Relaxed crystal structures

Bi2NiMnO6 (R-3), relaxed in r2SCAN+U:
{"group": "R-3", "cell": {"a": 5.48, "c": 13.613}, "sites": [["Bi", "6c", 0, 0, 0.2268], ["Ni", "3a", 0, 0, 0], ["Mn", "3b", 0, 0, 0.5], ["O", "18f", 0.0988, 0.3271, 0.0939]]}
